Relaxed structures from a DFT study of the aqueous equilibrium [RuO2F(OH)(H2O)] ⇌ [RuO2F(OH)2]⁻ + H⁺

They can include metastable forms and fragments. Learned potentials proposed many of the starting structures.

A dissolved species (1 F, 3 H, 4 O and 1 Ru atoms, triplet), relaxed in B3LYP-D4 in a continuum of water:
9
pbc="F F F"
Ru -0.115 -0.419 0.456
F -1.303 -1.914 0.754
O 1.302 -1.331 0.737
O -0.645 0.438 1.838
O 1.087 1.238 -0.076
O -0.905 -0.238 -1.226
H 0.572 2.05 -0.237
H 1.61 1.085 -0.885
H -1.602 -0.909 -1.361

A dissolved species (1 F, 3 H, 4 O and 1 Ru atoms, triplet), relaxed in B3LYP-D4 in a continuum of water:
9
pbc="F F F"
Ru -0.002 0.783 -0.027
F -0.28 2.447 0.909
O 1.603 1.163 -0.475
O -1.139 1.141 -1.251
O -0.455 -0.051 1.583
O 0.264 -1.125 -0.904
H -0.445 -1.026 1.54
H -0.531 -1.688 -0.873
H 0.985 -1.645 -0.502

A dissolved species (1 F, 3 H, 4 O and 1 Ru atoms, singlet), relaxed in B3LYP-D4 in a continuum of water:
9
pbc="F F F"
Ru 0.41 0.037 0.196
F 1.494 -1.086 -0.925
O -0.635 -1.512 0.355
O 0.666 1.251 -1.207
O 1.306 0.367 1.515
O -1.224 0.93 0.401
H -0.114 -2.267 0.017
H -0.024 1.942 -1.171
H -1.879 0.338 0.819

A dissolved species (1 F, 5 H, 5 O and 1 Ru atoms, singlet), relaxed in B3LYP-D4 in a continuum of water:
12
pbc="F F F"
Ru -0.034 0.699 0.13
F -1.073 2.31 -0.031
O 1.286 1.741 0.988
O 1.229 -1.062 0.369
O 0.55 0.65 -1.468
O -0.862 0.032 1.459
O -1.772 -0.392 -0.939
H 2.041 1.177 1.236
H 0.788 -1.759 0.888
H 1.457 -1.468 -0.488
H -1.471 -0.824 -1.757
H -2.138 -1.104 -0.387

A dissolved species (1 F, 3 H, 4 O and 1 Ru atoms, singlet), relaxed in B3LYP-D4 in a continuum of water:
9
pbc="F F F"
Ru 0.446 0.608 0.289
F 1.708 1.262 1.594
O 0.558 -1.055 1.157
O 1.521 0.739 -0.994
O -0.821 1.552 0.859
O -0.958 -0.116 -1.173
H -0.022 -1.705 0.716
H -0.626 -0.888 -1.668
H -1.805 -0.397 -0.779

A dissolved species with 12 outer waters (1 F, 27 H, 16 O and 1 Ru atoms, singlet), relaxed in B3LYP-D4 in a continuum of water:
45
pbc="F F F"
Ru 0.464 -0.457 1.83
F 1.758 -1.186 0.561
O -0.781 -0.872 0.499
O 1.7 0.94 1.849
O 0.571 -1.505 3.078
O -0.785 0.815 2.376
H -0.46 -1.587 -0.124
H 1.322 1.787 2.245
H -1.735 0.572 2.139
O 2.933 -1.716 -3.594
H 2.141 -1.54 -4.123
H 3.208 -0.832 -3.238
O -0.372 -2.992 -1.077
H 0.591 -3.14 -1.286
H -0.84 -2.962 -1.925
O 2.295 -3.133 -1.334
H 2.536 -2.639 -2.157
H 2.32 -2.46 -0.627
O 0.207 4.729 0.659
H -0.051 4.108 -0.065
H -0.55 5.325 0.764
O -3.354 0.364 1.831
H -3.315 0.64 0.895
H -3.484 -0.617 1.806
O -2.275 1.05 -0.759
H -2.665 0.681 -1.566
H -1.719 0.328 -0.384
O 0.659 3.181 2.863
H -0.176 2.692 2.981
H 0.488 3.773 2.086
O 2.234 1.968 -0.757
H 1.326 2.249 -1.011
H 2.126 1.543 0.118
O -0.331 2.894 -1.316
H -0.485 3.252 -2.204
H -1.066 2.249 -1.154
O -3.698 -2.356 1.888
H -4.437 -2.647 1.333
H -2.935 -2.926 1.618
O -1.554 -3.95 1.238
H -1.139 -3.714 0.377
H -1.793 -4.886 1.159
O 3.804 0.607 -2.493
H 3.195 1.095 -1.88
H 4.122 1.273 -3.121

A dissolved species with 12 outer waters (1 F, 27 H, 16 O and 1 Ru atoms, singlet), relaxed in B3LYP-D4 in a continuum of water:
45
pbc="F F F"
Ru 0.382 -0.34 -1.796
F 0.826 -1.888 -2.864
O -0.641 -1.576 -0.815
O 0.15 0.416 -3.481
O 1.778 0.092 -1.076
O -0.894 0.911 -1.235
H -0.278 -2.517 -0.921
H -0.311 1.308 -3.45
H -1.386 0.659 -0.394
O -1.503 3.264 1.844
H -0.719 3.276 1.241
H -1.134 3.313 2.739
O 2.303 -0.782 1.957
H 2.679 -0.951 2.835
H 1.327 -0.925 2.058
O -2.233 0.701 1.074
H -2.026 1.599 1.427
H -1.68 0.084 1.596
O 0.524 3.03 -0.01
H 1.294 2.603 0.444
H 0.064 2.3 -0.476
O -0.38 -1.205 1.93
H -0.447 -1.41 0.97
H -0.669 -2.014 2.38
O 2.649 1.891 1.286
H 2.823 2.356 2.118
H 2.527 0.945 1.541
O -1.729 -4.416 1.298
H -2.294 -3.669 0.984
H -1.523 -4.205 2.221
O 2.714 -3.04 0.36
H 3.203 -2.758 -0.428
H 2.614 -2.221 0.901
O 0.288 -4.012 -0.578
H 1.144 -3.734 -0.172
H -0.317 -4.232 0.168
O -3.154 -2.324 0.144
H -3.483 -1.651 0.759
H -2.366 -1.91 -0.268
O 0.992 4.368 -2.35
H 0.894 3.973 -1.447
H 0.77 5.306 -2.243
O -0.853 2.888 -3.731
H -0.22 3.477 -3.244
H -1.707 3.025 -3.294

A dissolved species with 12 outer waters (1 F, 27 H, 16 O and 1 Ru atoms, triplet), relaxed in B3LYP-D4 in a continuum of water:
45
pbc="F F F"
Ru -1.027 -1.339 2.097
F -2.359 -2.79 2.067
O 0.256 -2.444 2.326
O -1.66 -0.699 3.553
O 0.305 0.201 1.994
O -1.625 -0.856 0.399
H -0.051 1.162 2.057
H 0.947 0.168 1.213
H -2.393 -1.407 0.016
O -0.6 3.353 -0.47
H -1.004 4.191 -0.742
H -1.174 2.629 -0.847
O 1.63 2.272 -1.605
H 2.339 2.889 -1.843
H 0.902 2.817 -1.214
O -0.324 2.668 2.175
H 0.582 2.976 2.43
H -0.454 2.988 1.25
O 2.254 3.263 2.891
H 2.645 4.017 2.425
H 2.783 2.478 2.602
O 3.628 0.987 2.156
H 3.186 0.584 1.378
H 4.545 1.135 1.88
O 0.205 0.508 -3.163
H 0.259 0.606 -4.126
H 0.817 1.18 -2.778
O 0.446 -1.616 -1.411
H 0.362 -0.999 -2.174
H -0.295 -1.367 -0.82
O -1.903 1.228 -1.457
H -1.264 0.948 -2.149
H -1.791 0.565 -0.743
O -3.519 -2.198 -0.795
H -3.163 -3.12 -0.693
H -3.44 -1.99 -1.739
O -2.325 -4.523 -0.08
H -1.448 -4.479 -0.533
H -2.201 -4.055 0.771
O 2.035 0.116 0.037
H 1.941 0.921 -0.531
H 1.643 -0.614 -0.497
O 0.085 -4.331 -1.436
H -0.018 -4.662 -2.341
H 0.244 -3.36 -1.532

A dissolved species with 12 outer waters (1 F, 27 H, 16 O and 1 Ru atoms, triplet), relaxed in B3LYP-D4 in a continuum of water:
45
pbc="F F F"
Ru -0.709 -2.101 0.487
F -1.791 -3.425 1.436
O 0.285 -3.292 -0.226
O -0.08 -1.472 1.964
O 0.242 -0.643 -0.624
O -2.27 -1.497 -0.286
H 0.128 0.278 -0.214
H 1.233 -0.795 -0.705
H -2.172 -1.153 -1.273
O 2.723 -0.739 1.978
H 2.653 0.243 2.013
H 1.802 -1.047 2.082
O 0.788 2.286 4.253
H 1.435 2.236 3.51
H 1.186 1.77 4.971
O -3.305 0.893 0.942
H -3.006 0.051 0.54
H -2.699 1.014 1.7
O -2.118 -0.832 -2.721
H -1.751 0.08 -2.855
H -1.438 -1.454 -3.084
O 2.839 -1.046 -0.693
H 2.931 -0.983 0.298
H 3.326 -0.288 -1.053
O -0.319 -2.651 -3.694
H 0.591 -2.706 -3.311
H -0.701 -3.53 -3.547
O 2.307 2.015 1.95
H 2.984 2.644 1.656
H 1.574 2.071 1.293
O -1.189 0.982 2.865
H -0.546 1.433 3.468
H -0.866 0.065 2.78
O 2.242 -2.904 -2.711
H 2.909 -2.769 -3.4
H 2.501 -2.301 -1.981
O 0.003 1.695 0.497
H -0.642 2.25 0.002
H -0.465 1.483 1.344
O -1.197 1.716 -3.033
H -0.237 1.74 -2.903
H -1.572 2.154 -2.231
O -2.232 2.762 -0.727
H -2.738 2.133 -0.147
H -2.638 3.634 -0.612

A dissolved species with 12 outer waters (1 F, 29 H, 17 O and 1 Ru atoms, singlet), relaxed in B3LYP-D4 in a continuum of water:
48
pbc="F F F"
Ru 0.384 -1.633 1.695
F 2.197 -2.095 1.196
O -0.199 -3.127 0.667
O 1.025 0.143 1.807
O 0.421 -2.179 3.235
O -1.347 -0.916 1.507
H 0.563 -3.526 0.168
H 0.333 0.85 1.944
H -1.987 -1.608 1.18
O 0.552 -0.931 -0.613
H 0.395 0.022 -0.821
H -0.029 -1.436 -1.241
O -0.959 -2.239 -2.445
H -0.667 -1.992 -3.335
H -1.85 -1.828 -2.339
O -2.928 2.995 1.47
H -2.931 3.851 1.015
H -2.806 2.322 0.755
O 3.364 0.716 0.4
H 3.433 0.022 -0.283
H 2.569 0.461 0.922
O 2.181 3.032 -0.513
H 1.954 3.515 0.311
H 2.692 2.24 -0.212
O -3.32 -1.074 -1.731
H -3.04 -0.239 -1.274
H -4.107 -0.858 -2.253
O -2.305 0.986 -0.267
H -1.937 0.382 0.418
H -1.499 1.325 -0.725
O 0.077 1.654 -1.425
H 0.119 1.694 -2.392
H 0.822 2.233 -1.094
O 3.022 -1.58 -1.522
H 3.045 -1.351 -2.463
H 2.122 -1.307 -1.21
O 1.828 -4.144 -0.929
H 2.321 -3.338 -1.198
H 1.458 -4.495 -1.753
O -2.934 -2.835 0.401
H -2.05 -3.216 0.224
H -3.165 -2.326 -0.408
O -0.421 2.294 2.486
H -1.295 2.589 2.143
H 0.197 3.031 2.293
O 1.444 4.314 1.881
H 2.163 4.388 2.53
H 1.092 5.214 1.797

A dissolved species with 12 outer waters (1 F, 29 H, 17 O and 1 Ru atoms, singlet), relaxed in B3LYP-D4 in a continuum of water:
48
pbc="F F F"
Ru 0.932 1.82 0.797
F 2.351 1.042 -0.269
O 0.411 0.072 1.304
O 0.936 3.211 -0.493
O 1.803 2.365 2.068
O -0.821 2.334 1.154
H 0.944 -0.633 0.848
H 0.064 3.686 -0.569
H -1.405 1.577 1.436
O -0.248 0.862 -1.207
H 0.367 0.821 -1.979
H -0.547 -0.071 -1.084
O -2.306 -2.161 1.35
H -1.499 -2.538 1.785
H -3.017 -2.803 1.494
O 0.414 -0.744 3.897
H -0.413 -0.493 4.336
H 0.384 -0.29 3.022
O -1.485 4.435 -0.981
H -2.041 3.632 -1.11
H -1.464 4.867 -1.848
O 0.076 -3.05 2.397
H 0.66 -2.85 1.637
H 0.23 -2.309 3.032
O 2.514 3.104 -2.715
H 2.227 3.81 -3.313
H 1.942 3.195 -1.911
O 3.037 -1.438 -2.09
H 3.158 -2.133 -2.754
H 2.547 -0.72 -2.556
O -1.155 -1.729 -1.063
H -1.6 -2.122 -1.828
H -1.705 -1.944 -0.269
O 1.574 0.626 -3.254
H 1.974 1.533 -3.193
H 1.262 0.532 -4.167
O -2.87 0.591 1.378
H -3.026 0.861 0.45
H -2.682 -0.373 1.354
O -2.75 1.941 -1.202
H -3.242 1.732 -2.01
H -1.849 1.551 -1.331
O 1.354 -2.132 -0.005
H 0.5 -2.125 -0.494
H 2.029 -1.938 -0.699
O 0.568 -5.516 3.547
H 1.439 -5.461 3.967
H 0.429 -4.626 3.143

A dissolved species (1 F, 2 H, 4 O and 1 Ru atoms, charge -1, triplet), relaxed in B3LYP-D4 in a continuum of water:
8
pbc="F F F"
Ru -0.364 -0.456 -0.363
F -1.559 -1.768 -1.197
O -0.682 0.719 -1.611
O 1.005 -1.528 -0.494
O -1.309 -0.437 1.1
O 0.988 0.99 0.5
H 1.389 0.664 1.326
H 0.533 1.817 0.739

A dissolved species (1 F, 2 H, 4 O and 1 Ru atoms, charge -1, triplet), relaxed in B3LYP-D4 in a continuum of water:
8
pbc="F F F"
Ru -0.485 -0.348 -0.34
F -1.676 -1.486 -1.402
O -0.749 1.017 -1.392
O 0.871 -1.406 -0.617
O -1.461 -0.558 1.089
O 0.778 0.949 0.836
H 1.47 1.366 0.291
H 1.253 0.465 1.535

A dissolved species (1 F, 2 H, 4 O and 1 Ru atoms, charge -1, triplet), relaxed in B3LYP-D4 in a continuum of water:
8
pbc="F F F"
Ru -0.017 0.002 -0.533
F 0.759 1.294 -1.845
O 0.505 -1.339 -1.465
O -1.612 0.526 -0.883
O 1.088 0.915 0.694
O -0.553 -1.184 0.939
H 1.011 0.507 1.577
H -1.181 -0.721 1.517

A dissolved species (1 F, 2 H, 4 O and 1 Ru atoms, charge -1, singlet), relaxed in B3LYP-D4 in a continuum of water:
8
pbc="F F F"
Ru -0.173 0.099 -0.417
F 0.151 1.313 -2.021
O 0.195 -1.209 -1.422
O -1.617 0.938 -0.16
O 1.337 0.902 0.387
O -0.306 -0.964 1.203
H 1.47 0.499 1.266
H -1.058 -1.578 1.164

A dissolved species (1 F, 4 H, 5 O and 1 Ru atoms, charge -1, singlet), relaxed in B3LYP-D4 in a continuum of water:
11
pbc="F F F"
Ru 0.088 0.349 -0.026
F 0.799 1.519 1.55
O 1.683 -0.262 -0.043
O -1.424 0.583 0.734
O 0.229 1.885 -1.124
O -0.566 -0.665 -1.544
O -0.133 -1.634 1.251
H 0.561 2.607 -0.559
H -0.602 -0.077 -2.317
H 0.412 -2.343 0.871
H -1.046 -1.962 1.206

A dissolved species (1 F, 2 H, 4 O and 1 Ru atoms, charge -1, singlet), relaxed in B3LYP-D4 in a continuum of water:
8
pbc="F F F"
Ru 0.422 0.189 -0.177
F 0.711 -0.933 -1.86
O 0.202 1.524 -1.187
O 1.813 -0.53 0.458
O -1.154 -0.811 0.116
O 0.031 1.182 1.447
H -1.229 -1.452 -0.617
H -0.796 0.831 1.82

A dissolved species (1 F, 4 H, 5 O and 1 Ru atoms, charge -1, singlet), relaxed in B3LYP-D4 in a continuum of water:
11
pbc="F F F"
Ru -0.375 -0.329 -0.046
F -1.664 -0.52 1.58
O -1.247 1.109 -0.343
O 0.689 -1.259 0.913
O 0.709 -0.296 -1.657
O 1.024 1.334 0.931
O -1.428 -1.648 -0.905
H 1.06 2.127 0.37
H -2.134 -1.892 -0.277
H 1.424 0.354 -1.559
H 1.942 1.021 0.992

A dissolved species with 12 outer waters (1 F, 26 H, 16 O and 1 Ru atoms, charge -1, triplet), relaxed in B3LYP-D4 in a continuum of water:
44
pbc="F F F"
Ru 1.508 -0.423 -0.757
F 2.119 1.348 -1.571
O 2.765 -1.282 -1.548
O 0.065 -0.319 -1.673
O 1.745 0.465 0.867
O 0.938 -2.035 0.209
H 1.706 -0.091 1.716
H 0.112 -1.787 0.696
O -3.216 -0.222 -1.854
H -4.144 0.054 -1.907
H -2.808 0.374 -1.181
O -2.804 -2.675 -0.604
H -2.99 -1.866 -1.134
H -1.992 -3.068 -1.002
O -1.465 -1.198 1.285
H -1.578 -0.29 0.921
H -2.023 -1.774 0.704
O -0.359 -3.673 -1.541
H 0.194 -3.13 -0.922
H -0.204 -4.592 -1.277
O -0.093 4.435 -3.136
H -0.08 4.042 -2.23
H 0.437 5.243 -3.065
O -0.785 -1.369 3.895
H -1.151 -1.305 2.976
H -1.237 -0.677 4.399
O 2.678 -3.131 1.935
H 2.04 -2.808 1.243
H 2.302 -3.962 2.261
O 1.395 3.114 1.594
H 1.565 2.167 1.379
H 0.848 3.093 2.394
O -1.957 1.288 0.108
H -1.241 1.878 -0.242
H -2.55 1.868 0.608
O 1.81 -0.8 3.165
H 2.168 -1.68 2.902
H 0.894 -0.986 3.489
O 0.035 2.96 -0.815
H 0.752 2.387 -1.166
H 0.4 3.247 0.053
O 1.499 2.266 -4.094
H 0.955 3.044 -3.845
H 1.745 1.869 -3.234

A dissolved species with 12 outer waters (1 F, 26 H, 16 O and 1 Ru atoms, charge -1, triplet), relaxed in B3LYP-D4 in a continuum of water:
44
pbc="F F F"
Ru 1.28 -1.26 -0.11
F 2.885 -1.119 -1.35
O 1.349 -2.971 -0.216
O 0.297 -0.491 -1.306
O 2.358 -0.292 1.053
O -0.114 -1.325 1.23
H 1.969 -0.145 1.98
H -0.677 -0.511 1.199
O 2.678 0.454 -3.471
H 1.966 0.101 -4.025
H 2.738 -0.168 -2.705
O 0.604 3.449 1.085
H 1.518 3.111 0.926
H 0.096 3.08 0.335
O 1.972 2.782 -2.172
H 2.179 1.965 -2.687
H 1.049 2.665 -1.876
O -1.195 -4.22 -0.975
H -1.603 -3.961 -0.112
H -0.264 -3.955 -0.861
O -0.476 1.955 3.116
H -0.061 2.554 2.445
H -1.131 1.458 2.584
O 3.054 2.358 0.338
H 2.768 2.484 -0.6
H 2.878 1.412 0.527
O -2.158 -3.126 1.379
H -2.854 -2.543 1.011
H -1.363 -2.537 1.389
O -1.966 0.726 1.088
H -2.665 0.142 0.71
H -1.662 1.292 0.349
O -2.085 -1.832 -2.113
H -1.806 -2.73 -1.812
H -1.299 -1.282 -1.922
O -3.655 -1.149 -0.003
H -4.584 -1.02 -0.245
H -3.176 -1.375 -0.845
O 1.549 0.219 3.491
H 0.773 0.841 3.404
H 1.191 -0.574 3.918
O -0.677 2.086 -1.093
H -0.361 1.17 -1.263
H -1.319 2.28 -1.793

A dissolved species with 12 outer waters (1 F, 26 H, 16 O and 1 Ru atoms, charge -1, singlet), relaxed in B3LYP-D4 in a continuum of water:
44
pbc="F F F"
Ru 0.64 0.761 -1.003
F 1.171 -0.727 -2.36
O 0.139 1.671 -2.329
O 2.146 0.464 -0.317
O -0.752 -0.335 -0.329
O 0.177 2.122 0.302
H -0.906 -1.175 -0.864
H -0.513 1.823 0.944
O -0.463 -1.051 2.286
H -1.071 -1.779 2.483
H -0.595 -0.854 1.327
O -1.524 -2.528 -1.596
H -0.944 -3.286 -1.338
H -1.307 -2.348 -2.539
O -1.687 1.534 2.307
H -2.407 1.337 1.671
H -1.324 0.652 2.531
O 2.243 -2.712 -0.769
H 2.238 -2.356 0.154
H 1.894 -1.991 -1.334
O -0.787 4.4 -0.809
H -0.955 5.01 -0.075
H -0.393 3.596 -0.383
O 2.187 -1.919 1.879
H 2.717 -1.113 2.085
H 1.261 -1.659 2.082
O 0.231 -4.519 -0.856
H 1.008 -3.902 -0.781
H 0.067 -4.831 0.047
O -0.637 -1.626 -4.072
H -0.223 -2.277 -4.658
H 0.101 -1.263 -3.525
O -3.176 0.893 0.023
H -2.345 0.4 -0.18
H -3.893 0.247 -0.062
O 3.666 0.357 2.475
H 3.902 0.398 3.414
H 3.157 1.188 2.303
O 2.288 2.676 1.924
H 1.898 3.071 2.718
H 1.516 2.495 1.327
O -3.178 3.165 -1.65
H -2.361 3.631 -1.366
H -3.206 2.361 -1.088

A dissolved species with 12 outer waters (1 F, 26 H, 16 O and 1 Ru atoms, charge -1, singlet), relaxed in B3LYP-D4 in a continuum of water:
44
pbc="F F F"
Ru -0.629 0.2 1.98
F 0.769 -0.283 0.521
O -0.746 1.693 1.201
O 0.493 -0.449 3.079
O -1.772 -1.105 1.274
O -1.967 0.581 3.31
H -1.444 -1.417 0.386
H -2.856 0.331 2.951
O 2.096 1.598 -0.826
H 1.536 0.974 -0.308
H 2.99 1.214 -0.724
O -4.248 0.415 -0.608
H -3.387 0.65 -1.014
H -4.442 -0.471 -0.95
O -1.424 -1.695 -1.35
H -1.478 -0.731 -1.535
H -0.569 -1.993 -1.734
O -4.49 0.282 2.181
H -4.912 -0.575 2.343
H -4.365 0.317 1.203
O 0.519 1.623 -3.098
H 1.171 1.625 -2.358
H 0.723 0.804 -3.61
O 4.313 0.053 0.053
H 4.031 0.128 0.997
H 5.277 0.15 0.056
O 3.309 0.25 2.624
H 2.369 -0.002 2.721
H 3.775 -0.284 3.285
O 2.523 -2.105 -0.247
H 1.835 -1.514 0.139
H 3.303 -1.514 -0.301
O -1.665 1.108 -1.561
H -1.337 1.399 -0.692
H -0.925 1.325 -2.189
O 1.018 -2.549 -2.434
H 1.667 -2.429 -1.688
H 1.063 -3.486 -2.679
O -1.863 3.198 4.056
H -1.926 2.24 3.813
H -2.425 3.288 4.84
O 1.054 -0.723 -4.469
H 1.933 -0.712 -4.875
H 1.107 -1.411 -3.76

A dissolved species with 12 outer waters (1 F, 28 H, 17 O and 1 Ru atoms, charge -1, triplet), relaxed in B3LYP-D4 in a continuum of water:
47
pbc="F F F"
Ru -0.388 -0.77 -1.395
F 0.249 1.075 -1.899
O 0.846 -1.513 -2.309
O -1.755 -0.652 -2.446
O 0.553 -0.448 0.31
O -0.978 -2.524 -0.668
H 0.59 -1.268 0.854
H -1.903 -2.439 -0.34
O -1.986 0.345 -0.066
H -1.585 0.858 0.66
H -2.547 0.991 -0.587
O -0.135 1.491 2.006
H -0.64 1.104 2.737
H 0.191 0.727 1.455
O 1.908 -4.615 -3.14
H 0.948 -4.598 -2.907
H 2.08 -5.531 -3.404
O 2.876 3.152 0.417
H 2.773 2.989 1.384
H 1.95 3.262 0.106
O -0.776 -4.478 -2.489
H -1.068 -5.288 -2.046
H -0.879 -3.76 -1.805
O 0.54 -2.994 1.486
H -0.083 -3.001 0.712
H -0.029 -3.059 2.268
O -2.073 4.391 -1.301
H -2.418 5.032 -0.662
H -1.253 4.022 -0.883
O 3.79 0.005 2.643
H 3.601 0.059 1.67
H 3.309 -0.779 2.947
O 0.134 3.158 -0.273
H -0.114 2.763 0.586
H 0.168 2.381 -0.884
O 3.156 0.385 0.007
H 3.093 1.367 0.056
H 2.218 0.081 0.044
O -3.485 2.064 -1.443
H -3.044 2.951 -1.389
H -4.353 2.185 -1.029
O -3.502 -1.915 0.411
H -3.084 -1.024 0.399
H -3.536 -2.166 1.346
O 2.339 2.365 3.062
H 1.441 2.091 2.771
H 2.861 1.53 3.029

A dissolved species with 12 outer waters (1 F, 28 H, 17 O and 1 Ru atoms, charge -1, triplet), relaxed in B3LYP-D4 in a continuum of water:
47
pbc="F F F"
Ru 1.435 0.079 -0.817
F 1.882 1.27 -2.414
O 2.286 -1.24 -1.503
O -0.203 -0.101 -1.395
O 2.822 1.057 0.083
O 1.064 -0.841 0.873
H 2.713 1.072 1.061
H 0.101 -1.027 0.977
O 0.337 1.946 0.075
H 0.907 2.416 0.701
H -0.454 1.649 0.606
O -1.789 1.147 1.506
H -1.794 0.164 1.461
H -2.505 1.474 0.906
O -1.509 -2.58 -1.25
H -0.678 -3.111 -1.259
H -1.19 -1.685 -1.484
O -0.21 2.302 3.479
H -0.844 1.947 2.813
H -0.129 3.243 3.264
O -1.581 -1.602 1.338
H -1.661 -2.056 0.465
H -1.27 -2.289 1.976
O -0.473 -3.504 3
H -0.487 -3.261 3.939
H 0.471 -3.392 2.72
O -3.504 2.234 -0.321
H -4.328 1.764 -0.515
H -2.951 2.137 -1.139
O 2.056 0.757 2.827
H 1.614 0.086 2.252
H 1.324 1.364 3.078
O 0.999 -3.787 -1.244
H 1.193 -4.303 -2.041
H 1.523 -2.966 -1.346
O 0.375 3.526 -2.73
H 0.98 2.763 -2.597
H 0.526 3.803 -3.646
O -1.86 1.847 -2.48
H -1.345 1.109 -2.091
H -1.179 2.548 -2.599
O 2.056 -3.067 1.988
H 1.793 -2.23 1.521
H 2.69 -2.788 2.665
O 0.366 0.539 -4.586
H 0.944 0.768 -3.828
H -0.514 0.82 -4.29
